Relaxed structures: P42/nmc HfO2(100) on Ia-3 Ho2O3(110)

4 cells of HfO2(100) on 1 of Ho2O3(110), with [021] along [1-1-1]; the film is strained by +4.2% and +1.9% in the plane and −2.5% along its normal. The learned potential PET-MAD placed the film on the substrate, for up to three pairs of terminations. DFT then relaxed up to 6 Å on each side of the interface, with the rest of the substrate held and the rest of the film rigid, and the same atoms of each slab alone.

The interface (44 Hf, 40 Ho and 148 O atoms), relaxed in r2SCAN+rVV10:
232
Lattice="9.0931 0 0 -3.031 8.573 0 0 0 50.4" pbc="T T F"
O 5.105 0.793 7.04
O 5.371 7.931 7.038
Ho 1.711 5.082 7.07
O 3.893 5.097 7.106
O -0.445 5.47 7.239
Ho 4.335 2.896 7.274
Ho -1.734 7.216 7.299
O 2.014 3.032 7.366
O 6.44 3.249 7.434
Ho 7.255 1.172 7.463
Ho 4.357 6.539 8.669
O -0.756 8.485 8.688
O 2.009 6.332 8.805
Ho -1.49 4.251 8.933
O -0.491 2.248 8.967
Ho 1.489 8.553 9
O 6.551 6.285 9.079
O 6.746 0.083 9.331
Ho 1.673 2.008 9.29
O 3.996 2.173 9.314
O 4.045 5.572 10.73
Ho -1.327 7.343 10.702
O 6.543 3.222 10.754
O -0.474 5.216 10.834
Ho 7.751 1.348 10.915
Ho 1.716 5.638 10.933
O 2.035 3.442 11.008
O 0.839 0.787 11.093
O 0.832 7.784 11.074
Ho 4.363 3.365 11.156
O 3.879 8.567 12.48
Ho 7.381 4.426 12.56
O -2.309 6.666 12.568
O 3.753 1.824 12.712
Ho 1.515 2.143 12.8
Ho 4.546 6.43 12.8
O -0.722 2.463 12.888
O 2.309 6.194 13.033
Ho 1.712 8.434 13.041
O 5.214 4.292 13.121
Ho 7.774 0.933 14.416
O 2.183 3.49 14.491
O -0.848 5.078 14.501
O 0.992 0.848 14.579
Ho 4.35 2.937 14.656
Ho -1.712 7.223 14.656
O 0.468 7.648 14.733
O 5.593 1.078 14.822
O 5.07 7.323 14.812
Ho 1.319 5.497 14.897
O 5.34 4.203 16.192
O 8.101 2.098 16.28
Ho 1.319 2.282 16.272
O 2.563 6.57 16.424
Ho 4.546 0 16.512
Ho -1.516 4.287 16.512
O 3.5 2.003 16.601
O -2.039 6.475 16.745
O 0.722 4.37 16.833
Ho 4.743 6.291 16.753
Ho 4.743 3.076 18.128
O 0.992 1.25 18.213
O 0.468 7.495 18.203
O 5.593 0.925 18.291
Ho 7.774 1.349 18.369
Ho 1.712 5.636 18.369
O 5.07 7.725 18.446
O 6.91 3.495 18.524
O 3.879 5.083 18.534
Ho -1.712 7.64 18.609
O 0.859 4.296 19.904
Ho 4.336 0.141 20
O 3.734 2.367 19.961
O 6.785 6.112 20.145
Ho 1.504 2.156 20.199
Ho 4.542 6.434 20.252
O 2.312 6.759 20.325
Ho -1.298 4.142 20.441
O 8.367 1.896 20.45
O 2.171 0.009 20.568
Ho 1.73 5.26 21.881
O 5.126 0.779 21.986
Ho 4.344 2.99 22.011
O 4.016 5.173 22.04
O 5.217 7.748 21.979
O 6.534 3.33 22.101
Ho -1.707 7.187 22.068
O 1.996 3.064 22.179
O -0.452 5.332 22.227
Ho 7.308 1.162 22.286
O -0.781 8.408 23.743
O -0.512 2.127 23.877
Ho -1.478 4.178 23.873
O 2.025 6.339 23.878
Ho 4.369 6.602 23.863
O 6.611 6.194 23.975
Ho 4.515 0.066 24.142
Ho 1.684 1.996 24.069
O 3.961 2.418 24.06
O 6.741 0.174 24.233
Hf -1.531 7.309 25.481
O 6.648 3.067 25.587
O -0.585 5.193 25.573
O 3.85 5.172 25.58
O 1.849 3.37 25.706
Hf 7.871 1.078 25.757
Hf 1.647 5.494 25.843
O 5.314 7.489 25.77
O 0.882 0.799 25.875
Hf 4.625 3.208 25.865
O 0.582 7.393 25.923
O 4.83 1.13 26.032
O -0.517 2.478 27.351
Hf -1.327 4.401 27.433
Hf 4.723 6.431 27.412
O 2.619 6.639 27.362
O -1.938 6.702 27.388
O 6.963 0.365 27.454
Hf 1.606 2.177 27.518
O 5.625 4.589 27.473
O 3.69 2.853 27.579
O 0.814 4.787 27.591
Hf 1.56 8.479 27.563
O 2.625 0.455 27.868
O 0.574 0.898 29.211
O 5.134 1.003 29.227
Hf 7.637 1.164 29.218
O 6.747 3.041 29.218
O -1.032 5.263 29.247
O 5.187 7.321 29.175
Hf -1.402 7.591 29.195
O 1.924 3.159 29.269
Hf 4.715 3.326 29.277
O 3.704 5.174 29.284
Hf 1.674 5.396 29.299
O 0.693 7.263 29.263
Hf 4.562 0.077 30.98
O 7.017 0.334 30.98
O 2.482 0.35 30.979
Hf 1.531 2.221 30.98
O -0.549 2.494 30.979
O 3.986 2.477 30.98
Hf -1.5 4.364 30.98
O 0.955 4.62 30.98
O 5.513 4.637 30.979
Hf 4.562 6.507 30.98
O -2.076 6.764 30.98
O 2.482 6.78 30.979
O 0.62 0.927 32.716
O 5.18 0.94 32.717
Hf 7.63 1.201 32.717
O 2.149 3.083 32.717
O 6.682 3.07 32.716
Hf 4.599 3.344 32.717
O -0.882 5.227 32.717
O 3.651 5.213 32.716
Hf 1.568 5.487 32.717
O 0.62 7.357 32.716
O 5.18 7.37 32.717
Hf -1.463 7.631 32.717
Hf 4.562 0.077 34.454
O 7.017 0.334 34.454
O 2.482 0.35 34.453
Hf 1.531 2.221 34.454
O -0.549 2.494 34.453
O 3.986 2.477 34.454
Hf -1.5 4.364 34.454
O 0.955 4.62 34.454
O 5.513 4.637 34.453
Hf 4.562 6.507 34.454
O -2.076 6.764 34.454
O 2.482 6.78 34.453
O 0.62 0.927 36.19
O 5.18 0.94 36.191
Hf 7.63 1.201 36.191
O 2.149 3.083 36.191
O 6.682 3.07 36.19
Hf 4.599 3.344 36.191
O -0.882 5.227 36.191
O 3.651 5.213 36.19
Hf 1.568 5.487 36.191
O 0.62 7.357 36.19
O 5.18 7.37 36.191
Hf -1.463 7.631 36.191
Hf 4.562 0.077 37.928
O 7.017 0.334 37.928
O 2.482 0.35 37.927
Hf 1.531 2.221 37.928
O -0.549 2.494 37.927
O 3.986 2.477 37.928
Hf -1.5 4.364 37.928
O 0.955 4.62 37.928
O 5.513 4.637 37.927
Hf 4.562 6.507 37.928
O -2.076 6.764 37.928
O 2.482 6.78 37.927
O 0.569 0.892 39.533
O 6.631 3.035 39.533
O 3.6 5.178 39.533
O 0.569 7.322 39.533
Hf 7.633 1.267 39.556
Hf 4.602 3.41 39.556
Hf 1.571 5.553 39.556
Hf -1.46 7.697 39.556
O 5.179 0.879 39.72
O 2.148 3.022 39.72
O -0.883 5.166 39.72
O 5.179 7.309 39.72
O 7.173 0.515 41.434
O 4.142 2.658 41.434
O 1.111 4.801 41.434
O -1.92 6.945 41.434
O 2.644 0.583 41.483
O -0.387 2.726 41.483
O 5.675 4.869 41.483
O 2.644 7.013 41.483
Hf 4.835 0.452 41.735
Hf 1.804 2.595 41.735
Hf -1.227 4.738 41.735
Hf 4.835 6.881 41.735
Hf 7.892 1.586 42.943
Hf 4.861 3.729 42.943
Hf 1.83 5.872 42.943
Hf -1.201 8.015 42.943
O 5.638 1.546 43.217
O 2.607 3.69 43.217
O -0.425 5.833 43.217
O 5.638 7.976 43.217
O 0.952 1.401 43.25
O 7.014 3.544 43.25
O 3.983 5.687 43.25
O 0.952 7.83 43.25

The strained slab of P42/nmc HfO2(100) alone (44 Hf and 88 O atoms), relaxed in r2SCAN+rVV10:
132
Lattice="9.0931 0 0 -3.031 8.573 0 0 0 30.72" pbc="T T F"
O 5.571 1.465 6.57
O 7.036 3.448 6.589
O -0.49 5.752 6.57
O 0.973 7.734 6.589
O 0.841 1.01 6.681
O 1.925 3.611 6.686
O 3.872 5.297 6.681
O 4.955 7.898 6.686
Hf 7.767 1.37 6.925
Hf 5.01 3.57 6.887
Hf 1.705 5.656 6.925
Hf -1.052 7.857 6.887
Hf 4.835 0.357 8.131
Hf -1.227 4.644 8.132
Hf 1.673 2.363 8.194
Hf 4.703 6.649 8.194
O 4.024 2.617 8.31
O -2.038 6.903 8.31
O 2.679 0.416 8.395
O -0.421 2.611 8.385
O 5.71 4.703 8.394
O 2.61 6.898 8.385
O 6.928 0.649 8.549
O 0.867 4.936 8.549
O 4.909 0.972 10.114
O 2.084 3.123 10.099
O -1.152 5.259 10.114
O 5.115 7.409 10.099
O 0.687 0.895 10.2
Hf 4.676 3.288 10.226
O 3.718 5.182 10.2
Hf -1.386 7.575 10.226
Hf 7.785 1.214 10.284
O 6.652 2.95 10.337
Hf 1.723 5.501 10.284
O 0.59 7.237 10.337
Hf 4.558 0.084 11.9
O 7.013 0.34 11.9
O 2.477 0.356 11.9
Hf 1.527 2.227 11.9
O -0.554 2.5 11.9
O 3.982 2.483 11.9
Hf -1.504 4.37 11.9
O 0.951 4.626 11.9
O 5.508 4.643 11.9
Hf 4.558 6.513 11.9
O -2.08 6.77 11.9
O 2.477 6.786 11.9
O 0.615 0.933 13.637
O 5.176 0.946 13.637
Hf 7.626 1.207 13.638
O 2.145 3.09 13.637
O 6.677 3.076 13.637
Hf 4.595 3.35 13.638
O -0.886 5.233 13.637
O 3.646 5.219 13.637
Hf 1.564 5.494 13.638
O 0.615 7.363 13.637
O 5.176 7.376 13.637
Hf -1.467 7.637 13.638
Hf 4.558 0.084 15.374
O 7.013 0.34 15.374
O 2.477 0.356 15.374
Hf 1.527 2.227 15.374
O -0.554 2.5 15.374
O 3.982 2.483 15.374
Hf -1.504 4.37 15.374
O 0.951 4.626 15.374
O 5.508 4.643 15.374
Hf 4.558 6.513 15.374
O -2.08 6.77 15.374
O 2.477 6.786 15.374
O 0.615 0.933 17.111
O 5.176 0.946 17.111
Hf 7.626 1.207 17.112
O 2.145 3.09 17.111
O 6.677 3.076 17.111
Hf 4.595 3.35 17.112
O -0.886 5.233 17.111
O 3.646 5.219 17.111
Hf 1.564 5.494 17.112
O 0.615 7.363 17.111
O 5.176 7.376 17.111
Hf -1.467 7.637 17.112
Hf 4.558 0.084 18.848
O 7.013 0.34 18.848
O 2.477 0.356 18.848
Hf 1.527 2.227 18.848
O -0.554 2.5 18.848
O 3.982 2.483 18.848
Hf -1.504 4.37 18.848
O 0.951 4.626 18.848
O 5.508 4.643 18.848
Hf 4.558 6.513 18.848
O -2.08 6.77 18.848
O 2.477 6.786 18.848
O 0.564 0.898 20.453
Hf 7.628 1.273 20.476
O 6.626 3.041 20.453
Hf 4.597 3.416 20.476
O 3.595 5.184 20.453
Hf 1.566 5.559 20.476
O 0.564 7.328 20.453
Hf -1.465 7.703 20.476
O 5.175 0.885 20.64
O 2.144 3.029 20.64
O -0.888 5.172 20.64
O 5.174 7.315 20.64
O 7.168 0.521 22.355
O 2.639 0.589 22.403
O -0.392 2.732 22.403
O 4.137 2.664 22.355
O 1.107 4.807 22.355
O 5.67 4.875 22.403
O -1.925 6.951 22.355
O 2.639 7.019 22.403
Hf 4.83 0.458 22.655
Hf 1.799 2.601 22.655
Hf -1.232 4.744 22.655
Hf 4.83 6.887 22.655
Hf 7.888 1.592 23.864
Hf 4.857 3.735 23.864
Hf 1.825 5.878 23.864
Hf -1.206 8.021 23.864
O 5.633 1.553 24.137
O 2.602 3.696 24.137
O -0.429 5.839 24.137
O 5.633 7.982 24.137
O 0.947 1.407 24.171
O 7.009 3.55 24.171
O 3.978 5.693 24.171
O 0.947 7.837 24.171

The interface (44 Hf, 40 Ho and 148 O atoms), relaxed in r2SCAN+rVV10:
232
Lattice="9.0931 0 0 -3.031 8.573 0 0 0 50.4" pbc="T T F"
O 3.809 2.333 7.02
O 0.842 4.227 6.962
Ho 4.295 0.214 7.14
O 6.609 5.887 7.173
O 2.426 6.913 7.208
Ho 1.524 2.198 7.323
Ho 4.576 6.478 7.361
O -0.674 1.921 7.53
Ho -1.246 4.128 7.511
O 2.256 0.013 7.575
Ho 1.705 5.299 8.682
O 5.21 7.761 8.931
O 5.203 0.79 8.984
O 4.006 5.184 8.96
Ho -1.695 7.21 9.006
Ho 4.366 2.966 9.075
O 6.547 3.356 9.228
O -0.467 5.348 9.222
Ho 7.418 1.241 9.335
O 2.053 3.067 9.253
O -0.733 8.477 10.646
O 2.029 6.371 10.719
Ho 4.343 6.563 10.762
O -0.46 2.288 10.913
Ho -1.501 4.295 10.985
Ho 1.511 8.571 10.996
O 6.536 6.288 11.051
Ho 1.721 2.015 11.213
O 4.027 2.207 11.209
O 6.798 0.069 11.31
Ho -1.319 7.362 12.623
O 6.531 3.208 12.699
O 4.023 5.537 12.708
O -0.469 5.212 12.787
Ho 7.774 1.349 12.864
O 2.039 3.439 12.941
Ho 1.712 5.636 12.864
O 0.848 0.797 13.029
O 0.848 7.782 13.019
Ho 4.35 3.354 13.104
O 3.879 8.567 14.399
Ho 7.381 4.426 14.479
O -2.309 6.666 14.487
O 3.753 1.824 14.632
Ho 1.515 2.143 14.72
Ho 4.546 6.43 14.72
O -0.722 2.463 14.808
O 5.214 4.292 15.041
O 2.309 6.194 14.952
Ho 1.712 8.434 14.961
Ho 7.774 0.933 16.335
O 2.183 3.49 16.411
O -0.848 5.078 16.421
O 0.992 0.848 16.499
Ho 4.35 2.937 16.576
Ho -1.712 7.223 16.576
O 5.593 1.078 16.741
O 5.07 7.323 16.731
O 0.468 7.648 16.653
Ho 1.319 5.497 16.817
O 5.34 4.203 18.112
O 8.101 2.098 18.2
Ho 1.319 2.282 18.192
O 2.563 6.57 18.344
Ho 4.546 0 18.432
Ho -1.516 4.287 18.432
O 3.5 2.003 18.52
Ho 4.743 6.291 18.673
O -2.039 6.475 18.665
O 0.722 4.37 18.753
O 1.003 1.235 20.114
Ho 4.748 3.067 20.054
O 0.471 7.516 20.142
O 5.595 0.915 20.229
Ho 7.781 1.343 20.266
Ho 1.697 5.646 20.308
O 6.914 3.482 20.439
O 3.854 5.074 20.436
O 5.063 7.728 20.353
Ho -1.716 7.63 20.529
Ho 4.354 0.137 21.938
O 0.845 4.277 21.864
O 3.828 2.394 21.955
O 6.752 6.104 22.028
Ho 1.581 2.149 22.091
Ho 4.5 6.417 22.114
O 2.265 6.749 22.249
O 8.412 1.871 22.345
Ho -1.323 4.153 22.368
O 2.19 0.016 22.47
O 3.927 5.186 23.849
Ho 1.64 5.151 23.862
O 5.179 7.604 23.893
O 5.225 0.781 23.983
Ho -1.743 7.268 24.007
O 2.088 2.9 24.113
Ho 4.406 2.991 24.149
O -0.554 5.434 24.096
Ho 7.443 1.115 24.155
O 6.72 3.352 24.176
Hf 4.493 6.254 25.604
O 2.069 6.528 25.561
O 1.794 0.013 25.73
O -0.603 2.04 25.8
Hf -1.304 4.335 25.812
O 6.551 6.109 25.818
Hf 4.889 0.048 25.966
O 3.727 1.82 25.995
O 0.773 4.175 25.96
O 4.733 4.221 25.984
O 3.864 8.409 25.983
Hf 1.656 2.244 26.055
O 6.906 3.539 27.488
Hf 1.598 5.489 27.461
O -0.567 5.658 27.48
O 3.699 6.013 27.511
Hf -1.465 7.53 27.535
O 0.875 7.784 27.516
Hf 7.789 1.045 27.571
O 5.619 1.261 27.578
Hf 4.647 3.098 27.608
O 2.528 3.511 27.614
O 0.883 1.413 27.744
O 5.627 7.822 27.796
O 3.68 1.912 29.313
O 8.028 2.043 29.32
O 0.599 4.079 29.308
O 5.025 4.186 29.274
Hf -1.446 4.32 29.296
O 6.693 6.171 29.34
O 1.944 6.301 29.316
Hf 4.642 6.498 29.283
O -0.884 8.356 29.305
Hf 1.586 8.56 29.335
Hf 1.639 2.273 29.388
O 3.629 8.336 29.391
Hf 7.561 1.115 31.056
O 0.923 1.372 31.055
O 5.48 1.388 31.055
Hf 4.53 3.259 31.056
O 2.449 3.532 31.055
O 6.985 3.515 31.055
Hf 1.499 5.402 31.056
O -0.582 5.675 31.055
O 3.954 5.658 31.055
Hf -1.532 7.545 31.056
O 0.923 7.802 31.055
O 5.48 7.818 31.055
Hf 4.567 0.096 32.793
O 3.618 1.965 32.792
O 8.179 1.978 32.792
Hf 1.536 2.239 32.793
O 0.587 4.108 32.792
O 5.148 4.122 32.792
Hf -1.495 4.382 32.793
O 2.117 6.265 32.792
O 6.649 6.251 32.792
Hf 4.567 6.526 32.793
O -0.914 8.408 32.792
O 3.618 8.395 32.792
Hf 7.561 1.115 34.529
O 0.923 1.372 34.529
O 5.48 1.388 34.529
Hf 4.53 3.259 34.529
O 2.449 3.532 34.529
O 6.985 3.515 34.529
Hf 1.499 5.402 34.529
O -0.582 5.675 34.529
O 3.954 5.658 34.529
Hf -1.532 7.545 34.529
O 0.923 7.802 34.529
O 5.48 7.818 34.529
Hf 4.567 0.096 36.267
O 3.618 1.965 36.266
O 8.179 1.978 36.266
Hf 1.536 2.239 36.267
O 0.587 4.108 36.266
O 5.148 4.122 36.266
Hf -1.495 4.382 36.267
O 2.117 6.265 36.266
O 6.649 6.251 36.266
Hf 4.567 6.526 36.267
O -0.914 8.408 36.266
O 3.618 8.395 36.266
Hf 7.561 1.115 38.003
O 0.923 1.372 38.003
O 5.48 1.388 38.003
Hf 4.53 3.259 38.003
O 2.449 3.532 38.003
O 6.985 3.515 38.003
Hf 1.499 5.402 38.003
O -0.582 5.675 38.003
O 3.954 5.658 38.003
Hf -1.532 7.545 38.003
O 0.923 7.802 38.003
O 5.48 7.818 38.003
Hf 4.569 0.162 39.631
O 3.567 1.93 39.608
Hf 1.538 2.305 39.631
O 0.536 4.073 39.608
Hf -1.493 4.448 39.631
O 6.598 6.216 39.608
Hf 4.569 6.591 39.631
O 3.567 8.36 39.608
O 8.178 1.917 39.795
O 5.147 4.06 39.795
O 2.116 6.204 39.795
O -0.915 8.347 39.795
O 1.079 1.553 41.51
O 7.141 3.696 41.51
O 4.11 5.839 41.51
O 1.079 7.983 41.51
O 5.643 1.621 41.558
O 2.612 3.764 41.558
O -0.419 5.907 41.558
O 5.643 8.051 41.558
Hf 7.833 1.49 41.81
Hf 4.802 3.633 41.81
Hf 1.771 5.776 41.81
Hf -1.26 7.919 41.81
Hf 4.829 0.48 43.019
Hf 1.798 2.624 43.019
Hf -1.233 4.767 43.019
Hf 4.829 6.91 43.019
O 6.982 0.295 43.326
O 2.574 0.441 43.292
O 3.951 2.439 43.326
O -0.457 2.584 43.292
O 0.92 4.582 43.326
O 5.605 4.728 43.292
O -2.111 6.725 43.326
O 2.574 6.871 43.292
